Relaxed structures: C2/m TaTe2(20-1) on P42/mnm TiO2(101)

3 cells of TaTe2(20-1) on 4 of TiO2(101), with [132] along [1-2-1]; the film is strained by −1.8% and −4.3% in the plane and +2.8% along its normal. The learned potential PET-MAD placed the film on the substrate, for up to three pairs of terminations. DFT then relaxed up to 6 Å on each side of the interface, with the rest of the substrate held and the rest of the film rigid, and the same atoms of each slab alone.

The interface (128 O, 18 Ta, 36 Te and 64 Ti atoms), relaxed in r2SCAN+rVV10:
246
Lattice="9.175 5.4581 0 -9.175 5.4581 0 0 0 46.08" pbc="T T F"
O 0.961 1.795 6.841
O -3.257 4.523 6.842
O 1.33 4.523 6.842
O 5.918 4.523 6.842
O -3.626 7.253 6.841
O 0.961 7.253 6.841
O 5.549 7.253 6.841
O 1.33 9.981 6.842
Ti 0.228 0.342 7.646
Ti -2.522 3.07 7.646
Ti 2.065 3.07 7.646
Ti -4.359 5.8 7.646
Ti 0.228 5.8 7.646
Ti 4.816 5.8 7.646
Ti -2.522 8.528 7.646
Ti 2.065 8.528 7.646
O -1.391 1.435 8.286
O -5.492 4.165 8.287
O -0.904 4.165 8.287
O 3.683 4.165 8.287
O -5.978 6.893 8.286
O -1.391 6.893 8.286
O 3.197 6.893 8.286
O -0.904 9.623 8.287
O -3.218 2.943 9.319
O 1.37 2.943 9.319
O -8.252 5.671 9.319
O -3.664 5.671 9.319
O 0.923 5.671 9.319
O 5.511 5.671 9.319
O -3.218 8.401 9.319
O 1.37 8.401 9.319
Ti -2.187 1.361 9.999
Ti -4.694 4.089 9.997
Ti -0.107 4.089 9.997
Ti 4.48 4.089 9.997
Ti -6.774 6.819 9.999
Ti -2.187 6.819 9.999
Ti 2.401 6.819 9.999
Ti -0.107 9.547 9.997
O -0.913 2.569 10.788
O 3.674 2.569 10.788
O -5.969 5.298 10.788
O -1.381 5.298 10.788
O 3.206 5.298 10.788
O 7.794 5.298 10.788
O -0.913 8.027 10.788
O 3.674 8.027 10.788
O 1.404 1.347 11.756
O -3.697 4.076 11.758
O 0.891 4.076 11.758
O 5.478 4.076 11.758
O -3.183 6.805 11.756
O 1.404 6.805 11.756
O 5.992 6.805 11.756
O 0.891 9.534 11.758
Ti 0 2.554 12.524
Ti -6.881 5.283 12.524
Ti -2.294 5.283 12.524
Ti 2.294 5.283 12.524
Ti 6.881 5.283 12.524
Ti -4.588 8.012 12.524
Ti 0 8.012 12.524
Ti 4.588 8.012 12.524
O -0.898 0.998 13.281
O -5.983 3.727 13.281
O -1.396 3.727 13.281
O 3.192 3.727 13.281
O -5.485 6.456 13.281
O -0.898 6.456 13.281
O 3.689 6.456 13.281
O -1.396 9.185 13.281
O -3.689 2.507 14.254
O 0.898 2.508 14.254
O -7.779 5.237 14.254
O -3.192 5.237 14.254
O 1.396 5.237 14.254
O 5.983 5.237 14.254
O -3.689 7.966 14.254
O 0.898 7.966 14.254
Ti 0 0.952 15.01
Ti -2.294 3.681 15.01
Ti 2.294 3.681 15.01
Ti -4.587 6.41 15.01
Ti 0 6.41 15.01
Ti 4.587 6.41 15.01
Ti -2.294 9.139 15.01
Ti 2.294 9.139 15.01
O -1.396 2.125 15.766
O 3.192 2.125 15.766
O -5.485 4.854 15.766
O -0.898 4.854 15.766
O 3.689 4.854 15.766
O -1.396 7.583 15.766
O 3.192 7.583 15.766
O -0.898 10.312 15.766
O 0.898 0.905 16.739
O -3.192 3.634 16.739
O 1.396 3.634 16.739
O 5.983 3.634 16.739
O -3.69 6.363 16.739
O 0.898 6.363 16.739
O 5.485 6.363 16.739
O 1.396 9.092 16.739
Ti -2.294 2.078 17.496
Ti 2.294 2.078 17.496
Ti -4.587 4.807 17.496
Ti 0 4.807 17.496
Ti 4.588 4.807 17.496
Ti -2.294 7.536 17.496
Ti 2.294 7.536 17.496
Ti 0 10.265 17.496
O -0.898 3.251 18.252
O 3.689 3.251 18.252
O -5.983 5.98 18.252
O -1.396 5.98 18.252
O 3.192 5.98 18.252
O 7.779 5.98 18.252
O -0.898 8.71 18.252
O 3.689 8.71 18.252
O -3.192 2.032 19.225
O 1.396 2.032 19.225
O -3.689 4.761 19.225
O 0.898 4.761 19.225
O 5.485 4.761 19.225
O -3.192 7.49 19.225
O 1.396 7.49 19.225
O 0.898 10.219 19.225
Ti -4.588 3.205 19.981
Ti 0 3.205 19.981
Ti 4.588 3.205 19.981
Ti -6.881 5.934 19.981
Ti -2.294 5.934 19.981
Ti 2.294 5.934 19.981
Ti 6.881 5.934 19.981
Ti 0 8.663 19.981
O -0.886 1.667 20.748
O -5.992 4.396 20.746
O -1.407 4.395 20.747
O -5.477 7.127 20.747
O 3.698 7.123 20.745
O -1.403 9.852 20.743
O 3.185 4.396 20.754
O -0.886 7.122 20.751
O -3.685 3.177 21.715
O 0.907 3.185 21.718
O -7.783 5.91 21.717
O -3.2 5.908 21.713
O 1.395 5.908 21.719
O 5.976 5.905 21.712
O -3.681 8.636 21.714
O 0.907 8.636 21.712
Ti 0.095 1.663 22.505
Ti -6.972 4.385 22.504
Ti -2.386 4.378 22.492
Ti 2.218 4.385 22.506
Ti 6.798 4.382 22.498
Ti -4.499 7.116 22.501
Ti 0.091 7.113 22.497
Ti 4.669 7.104 22.497
O -1.387 2.784 23.177
O 3.196 2.78 23.193
O -5.495 5.512 23.186
O -0.903 5.509 23.178
O 3.686 5.51 23.199
O 8.274 5.512 23.174
O -1.379 8.24 23.187
O 3.199 8.237 23.185
O 0.898 1.6 24.221
O -3.196 4.335 24.208
O 1.401 4.331 24.223
O 5.994 4.338 24.204
O -3.684 7.062 24.203
O 0.907 7.05 24.215
O 5.488 7.068 24.198
O 1.385 9.781 24.204
Ti -2.101 2.642 24.859
Ti 2.5 2.65 24.885
Ti -4.782 5.371 24.86
Ti -0.198 5.364 24.852
Ti 4.413 5.38 24.883
Ti 8.969 5.37 24.857
Ti -2.089 8.102 24.87
Ti 2.496 8.086 24.866
O -1.35 1.196 25.628
O -0.967 3.925 25.631
O 3.656 3.938 25.639
O -5.581 3.955 25.638
O -1.316 6.67 25.64
O -0.977 9.403 25.649
O -5.895 6.679 25.651
O 3.298 6.681 25.66
Te -3.856 3.42 28.393
Te -6.907 5.189 28.443
Te -3.848 6.992 28.43
Te 2.228 3.281 28.486
Te -0.861 5.214 28.51
Te -0.721 1.716 28.695
Te 5.331 5.194 28.902
Te 2.225 6.984 28.923
Te -0.781 8.814 28.971
Ta 4.151 2.973 30.433
Ta 1.018 4.814 30.429
Ta 1.501 1.376 30.515
Ta -2.069 3.545 30.497
Ta -4.846 5.171 30.456
Ta -2.056 6.672 30.505
Ta 4.488 7.419 30.504
Ta 7.575 5.528 30.561
Ta 1.498 9.188 30.563
Te 3.315 5.211 31.963
Te 0.252 7.012 32.032
Te -2.817 8.859 32.066
Te 0.168 3.216 32.336
Te -2.882 5.161 32.544
Te -5.834 6.938 32.509
Te 6.364 7.073 32.484
Te 3.346 8.855 32.535
Te 0.295 10.657 32.529
Te 5.258 4.919 35.514
Te 2.2 6.739 35.514
Te -0.859 8.558 35.514
Te 2.278 3.226 35.566
Te -0.78 5.046 35.566
Te -3.838 6.865 35.566
Te -0.836 1.312 36.055
Te -3.894 3.132 36.055
Te -6.952 4.951 36.055
Ta 4.285 3.135 37.543
Ta 7.119 4.568 37.483
Ta 1.227 4.955 37.543
Ta 4.06 6.387 37.483
Ta -1.831 6.774 37.543
Ta 1.002 8.207 37.483
Ta 1.456 1.713 37.612
Ta -1.603 3.532 37.612
Ta -4.661 5.351 37.612
Te 6.343 6.781 39.078
Te 3.285 8.601 39.078
Te 0.227 10.42 39.078
Te 3.252 4.882 39.532
Te 0.194 6.701 39.532
Te -2.864 8.521 39.532
Te 0.245 3.161 39.582
Te -2.813 4.98 39.582
Te -5.871 6.8 39.582

The strained slab of C2/m TaTe2(20-1) alone (18 Ta and 36 Te atoms), relaxed in r2SCAN+rVV10:
54
Lattice="9.175 5.4581 0 -9.175 5.4581 0 0 0 25.6" pbc="T T F"
Te -0.662 1.801 7.162
Te -3.635 3.557 7.16
Te 2.367 3.569 7.196
Te -0.647 5.36 7.19
Te -3.679 7.122 7.217
Te -6.681 5.52 7.386
Te 5.486 5.359 7.654
Te 2.438 7.201 7.696
Te -0.613 9.017 7.706
Ta 4.263 3.193 9.136
Ta 1.177 1.907 9.214
Ta -1.631 3.556 9.224
Ta 1.18 5.033 9.208
Ta -4.446 5.198 9.222
Ta -1.799 6.802 9.211
Ta 7.722 5.786 9.275
Ta 4.733 7.562 9.278
Ta 1.651 9.389 9.324
Te 3.488 5.388 10.737
Te -2.647 9.036 10.726
Te 0.434 7.233 10.79
Te -5.768 7.044 11.036
Te -8.745 5.459 11.245
Te -2.61 1.774 11.282
Te 0.367 3.536 11.263
Te -5.635 3.568 11.266
Te -2.626 5.301 11.262
Te 5.425 5.105 14.239
Te 2.367 6.924 14.239
Te -0.691 8.744 14.239
Te 2.445 3.412 14.29
Te -0.613 5.231 14.29
Te -3.671 7.051 14.29
Te -0.669 1.498 14.78
Te -3.727 3.317 14.78
Te -6.785 5.137 14.78
Ta 7.286 4.754 16.208
Ta 4.227 6.573 16.208
Ta 1.169 8.392 16.208
Ta 1.623 1.899 16.336
Ta 4.452 3.321 16.267
Ta -1.436 3.718 16.336
Ta 1.394 5.14 16.267
Ta -4.494 5.537 16.336
Ta -1.664 6.96 16.267
Te 6.51 6.967 17.802
Te 3.452 8.787 17.802
Te 0.394 10.606 17.802
Te 0.412 3.347 18.307
Te 3.419 5.067 18.256
Te -2.646 5.166 18.307
Te 0.361 6.887 18.256
Te -5.704 6.985 18.307
Te -2.697 8.706 18.256
